Relaxed point defects in TlSbO2 (C2/c)

Each is one defect in a periodic cell, named by the atoms that it adds and removes. Nearby atoms may have rearranged, and its site needn't be the most stable one. Unless it was free, the lattice is the bulk crystal's, which may come from another functional.

Sn in place of one Sb atom (O24Sb11SnTl12, charge +1), loosely relaxed in r2SCAN+rVV10:
48
Lattice="0 -10.269 0 4.6404 -5.1345 8.2469 -6.3354 0 8.7807" pbc="T T T"
Tl -0.777 -3.599 1.104
Tl 1.269 -11.715 3.054
O -0.705 -10.064 3.086
Sb 1.287 -6.04 3.104
O -0.399 -4.959 3.279
O 1.346 -5.32 5.098
O -2.305 -10.407 5.261
Tl -0.279 -8.773 5.305
Sb -0.332 -4.221 5.272
O 1.716 -10.504 5.363
O -1.977 -5.361 5.472
Tl -3.959 -3.637 5.494
O 3.457 -10.048 7.16
O 3.751 -4.97 7.346
O -0.25 -4.876 7.279
Sb 1.802 -11.168 7.37
Tl 1.757 -6.585 7.372
Tl -1.896 -11.772 7.475
O 0.112 -10.095 7.535
O -3.832 -9.998 7.465
Sb -1.875 -6.049 7.49
Tl -5.572 -6.66 7.727
O -3.565 -4.976 7.689
Sb -5.494 -0.841 7.724
Sn 3.831 -14.455 9.333
O 1.868 -10.411 9.344
Sb 0.157 -9.365 9.533
O -1.799 -5.337 9.493
Tl 0.149 -3.583 9.522
O 2.07 -5.256 9.561
O -1.475 -10.523 9.731
O -5.361 -10.353 9.658
Tl -3.415 -8.728 9.705
Sb -3.467 -4.232 9.68
O -5.136 -5.339 9.89
Tl 2.28 -11.782 11.48
O 0.275 -10.078 11.529
Sb 2.23 -5.969 11.507
Sb -1.391 -11.193 11.741
Tl -1.4 -6.625 11.738
O -3.393 -4.914 11.688
O 0.545 -4.889 11.754
O -3.047 -10.059 11.932
Sb 0.67 -14.437 13.73
O -1.307 -10.468 13.749
Sb -2.974 -9.365 13.932
Tl -2.984 -3.628 13.928
O -0.971 -5.308 13.965

Sn in place of one Sb atom (O64Sb31SnTl32, charge -1), relaxed in r2SCAN+rVV10:
128
Lattice="14.6344 0 -0.7118 6.3354 10.269 -8.7807 -6.3354 10.269 8.7807" pbc="T T T"
Sn 20.17 11.311 -8.399
O 14.514 10.064 -8.227
O 18.44 10.078 -8.178
Sb 12.854 11.181 -8.044
O 7.282 10.103 -7.898
O 11.213 10.037 -7.848
Sb 18.576 9.365 -6.243
Tl 18.588 13.869 -6.224
Tl 14.944 8.773 -6.025
O 12.931 10.501 -6.032
O 16.903 10.49 -5.984
Tl 7.591 8.789 -5.752
Sb 11.283 9.363 -5.839
Tl 11.275 13.893 -5.848
O 9.631 10.489 -5.651
O 5.626 10.424 -5.632
O 15.005 4.922 -4.018
Tl 17.003 6.629 -4.003
Sb 16.996 11.176 -3.997
O 15.009 15.202 -4.01
Sb 13.344 6.036 -3.827
O 15.347 10.03 -3.796
O 11.36 10.071 -3.829
Tl 13.355 11.766 -3.824
Sb 13.345 16.317 -3.827
O 7.691 4.937 -3.663
Tl 9.686 6.645 -3.661
O 7.697 15.198 -3.652
O 11.696 4.902 -3.639
Sb 9.689 11.177 -3.648
O 11.701 15.175 -3.629
Sb 6.026 6.05 -3.479
O 8.055 10.028 -3.454
O 4.01 10.063 -3.465
Tl 6.022 11.733 -3.522
Sb 6.027 16.304 -3.478
O 4.385 4.905 -3.282
O 4.388 15.161 -3.273
O 13.417 5.337 -1.821
O 13.423 15.623 -1.819
Sb 11.764 4.206 -1.627
Tl 11.77 8.76 -1.635
O 9.77 10.48 -1.636
O 13.768 10.465 -1.618
Sb 11.777 14.481 -1.624
Tl 8.113 3.623 -1.452
O 6.104 5.367 -1.469
Sb 8.118 9.345 -1.452
Tl 8.099 13.879 -1.462
O 6.109 15.623 -1.463
Tl 11.797 19.052 -1.547
O 10.102 5.33 -1.445
O 10.105 15.586 -1.443
Sb 4.463 4.222 -1.267
Tl 4.447 8.763 -1.298
O 2.436 10.478 -1.266
O 6.452 10.452 -1.265
Sb 4.467 14.475 -1.27
Tl 4.442 19.043 -1.278
Tl 0.797 3.599 -1.076
O 2.811 5.345 -1.081
Sb 0.794 9.341 -1.085
Tl 0.793 13.894 -1.098
O 2.797 15.585 -1.085
O 11.832 4.931 0.375
Sb 13.836 11.184 0.38
O 11.838 15.202 0.376
Tl 10.226 1.506 0.571
Sb 10.168 6.05 0.554
O 12.198 10.036 0.569
O 8.186 10.06 0.556
Tl 10.182 11.758 0.567
Sb 10.166 16.305 0.559
O 4.536 4.938 0.739
O 8.52 4.909 0.749
Tl 6.526 6.643 0.744
Sb 6.517 11.168 0.738
O 4.532 15.194 0.734
Tl 6.525 16.9 0.745
O 8.524 15.163 0.757
Tl 2.826 1.509 0.913
Sb 2.867 6.05 0.92
O 4.871 10.03 0.933
O 0.859 10.063 0.917
Tl 2.869 11.757 0.921
Sb 2.868 16.307 0.917
O 1.224 4.904 1.113
Tl -0.792 6.616 1.1
O 1.218 15.173 1.113
Tl -0.793 16.902 1.099
O 10.233 5.376 2.563
O 10.249 15.613 2.568
O 10.61 10.449 2.745
O 6.592 10.481 2.747
Sb 8.604 4.222 2.761
Tl 8.603 8.765 2.778
Sb 8.6 14.475 2.767
O 2.944 5.36 2.927
Sb 4.949 9.342 2.947
Tl 4.951 13.879 2.946
O 2.94 15.617 2.925
O 6.937 15.594 2.945
O 6.941 5.337 2.95
Sb 1.303 4.208 3.121
Tl 1.279 8.759 3.114
O 3.275 10.448 3.115
O -0.721 10.496 3.096
Sb 1.29 14.482 3.12
O -0.372 5.308 3.302
Sb -2.36 9.343 3.289
Tl -2.374 13.894 3.291
O -0.377 15.596 3.299
Sb 10.674 11.175 4.759
O 5.002 10.054 4.943
O 9.047 10.035 4.953
Tl 7.027 11.733 5.013
Sb 3.346 11.174 5.121
Tl 3.366 6.643 5.15
O 1.696 10.039 5.316
O -2.289 10.061 5.281
Tl -0.303 11.766 5.311
Tl -3.952 6.629 5.492
O 7.421 10.398 7.111
O 3.413 10.514 7.129
Sb 1.783 9.36 7.332
O -3.858 10.518 7.464
O 0.115 10.471 7.511
Sb -5.512 9.367 7.735
